Relaxed structures from a DFT study of Pt(CH2)(CH3) adsorbed on Pt(111)

They can include metastable forms and reference structures, such as a clean host or a free molecule. Learned potentials proposed many of the starting structures, and made any amorphous part.

A slab (C2H5Pt77), relaxed in rev-vdW-DF2 with the first 38 atoms held:
84
Lattice="12.1874 0 0 -6.0937 10.5546 0 0 0 25" pbc="T T F"
Pt 0 0 6
Pt 4.811 0.555 6
Pt 9.622 1.111 6
Pt 2.245 1.667 6
Pt 7.056 2.222 6
Pt -0.321 2.777 6
Pt 4.49 3.333 6
Pt 9.301 3.889 6
Pt 1.924 4.444 6
Pt 6.735 5 6
Pt -0.641 5.555 6
Pt 4.169 6.111 6
Pt -3.207 6.666 6
Pt 1.604 7.222 6
Pt 6.414 7.777 6
Pt -0.962 8.333 6
Pt 3.849 8.888 6
Pt -3.528 9.444 6
Pt 1.283 9.999 6
Pt 3.207 0.37 8.283
Pt 8.018 0.926 8.283
Pt 0.641 1.481 8.283
Pt 5.452 2.037 8.283
Pt 10.263 2.592 8.283
Pt 2.886 3.148 8.283
Pt 7.697 3.703 8.283
Pt 0.321 4.259 8.283
Pt 5.132 4.814 8.283
Pt -2.245 5.37 8.283
Pt 2.566 5.925 8.283
Pt 7.377 6.481 8.283
Pt 0 7.036 8.283
Pt 4.811 7.592 8.283
Pt -2.566 8.147 8.283
Pt 2.245 8.703 8.283
Pt -5.132 9.258 8.283
Pt -0.321 9.814 8.283
Pt 4.49 10.369 8.283
Pt 1.621 0.181 10.536
Pt 6.412 0.734 10.538
Pt 11.231 1.292 10.533
Pt 3.85 1.844 10.536
Pt 8.659 2.397 10.535
Pt 1.283 2.964 10.543
Pt 6.089 3.516 10.538
Pt 3.525 4.632 10.543
Pt 8.343 5.179 10.536
Pt 5.78 6.295 10.534
Pt 3.202 7.411 10.549
Pt -4.158 7.961 10.539
Pt 5.464 9.068 10.534
Pt 2.892 10.178 10.537
Pt -1.284 4.08 10.551
Pt 0.96 5.745 10.557
Pt -1.589 6.862 10.576
Pt 0.63 8.511 10.577
Pt -1.901 9.601 10.592
Pt 0.014 0.007 12.833
Pt 4.808 0.605 12.841
Pt 9.634 1.112 12.837
Pt 2.254 1.678 12.84
Pt 7.053 2.226 12.834
Pt -0.313 2.736 12.841
Pt 4.493 3.347 12.839
Pt 9.261 3.856 12.839
Pt 1.936 4.444 12.844
Pt 6.734 5 12.834
Pt -0.701 5.434 12.824
Pt 4.225 6.107 12.838
Pt -3.223 6.657 12.816
Pt 1.748 7.256 12.824
Pt 6.437 7.786 12.84
Pt 3.91 8.921 12.842
Pt -3.549 9.469 12.843
Pt 1.308 10.027 12.814
Pt -1.002 8.404 13.014
Pt 0.242 6.721 14.88
C -0.915 8.298 15.053
H -1.885 8.055 15.513
H -0.389 9.151 15.508
H 1.542 4.942 16.201
C 0.932 5.794 16.548
H 0.082 5.431 17.143
H 1.555 6.494 17.123

A slab (C2H5Pt77), relaxed in rev-vdW-DF2 with the first 38 atoms held:
84
Lattice="12.1874 0 0 -6.0937 10.5546 0 0 0 25" pbc="T T F"
Pt 0 0 6
Pt 4.811 0.555 6
Pt 9.622 1.111 6
Pt 2.245 1.667 6
Pt 7.056 2.222 6
Pt -0.321 2.777 6
Pt 4.49 3.333 6
Pt 9.301 3.889 6
Pt 1.924 4.444 6
Pt 6.735 5 6
Pt -0.641 5.555 6
Pt 4.169 6.111 6
Pt -3.207 6.666 6
Pt 1.604 7.222 6
Pt 6.414 7.777 6
Pt -0.962 8.333 6
Pt 3.849 8.888 6
Pt -3.528 9.444 6
Pt 1.283 9.999 6
Pt 3.207 0.37 8.283
Pt 8.018 0.926 8.283
Pt 0.641 1.481 8.283
Pt 5.452 2.037 8.283
Pt 10.263 2.592 8.283
Pt 2.886 3.148 8.283
Pt 7.697 3.703 8.283
Pt 0.321 4.259 8.283
Pt 5.132 4.814 8.283
Pt -2.245 5.37 8.283
Pt 2.566 5.925 8.283
Pt 7.377 6.481 8.283
Pt 0 7.036 8.283
Pt 4.811 7.592 8.283
Pt -2.566 8.147 8.283
Pt 2.245 8.703 8.283
Pt -5.132 9.258 8.283
Pt -0.321 9.814 8.283
Pt 4.49 10.369 8.283
Pt 6.422 0.74 10.534
Pt 3.844 1.856 10.549
Pt 8.671 2.406 10.539
Pt 6.106 3.513 10.534
Pt 3.534 4.622 10.537
Pt 8.356 5.179 10.536
Pt 0.96 5.733 10.538
Pt 5.779 6.291 10.533
Pt -1.602 6.843 10.536
Pt 3.207 7.396 10.535
Pt -4.169 7.963 10.543
Pt 0.637 8.515 10.538
Pt -1.927 9.631 10.543
Pt 2.891 10.178 10.536
Pt 1.602 0.19 10.557
Pt 11.24 1.306 10.576
Pt 1.272 2.955 10.577
Pt -1.259 4.045 10.592
Pt 5.452 9.079 10.55
Pt 4.868 0.551 12.838
Pt 9.607 1.1 12.816
Pt 2.391 1.7 12.824
Pt 7.079 2.229 12.84
Pt 4.552 3.365 12.842
Pt 9.28 3.913 12.844
Pt 1.949 4.471 12.814
Pt 6.75 5.005 12.833
Pt -0.644 5.603 12.841
Pt 4.182 6.111 12.837
Pt -3.198 6.676 12.84
Pt 1.601 7.224 12.835
Pt 6.423 7.734 12.841
Pt -0.959 8.345 12.839
Pt 3.809 8.854 12.839
Pt -3.516 9.443 12.844
Pt 1.283 9.998 12.834
Pt 6.035 10.433 12.823
Pt -0.36 2.847 13.015
Pt 0.886 1.163 14.879
C -0.274 2.739 15.053
H -1.243 2.492 15.514
H 0.25 3.593 15.509
H -3.887 9.95 16.192
C 1.589 0.239 16.543
H 2.205 0.943 17.12
H -5.35 10.418 17.138
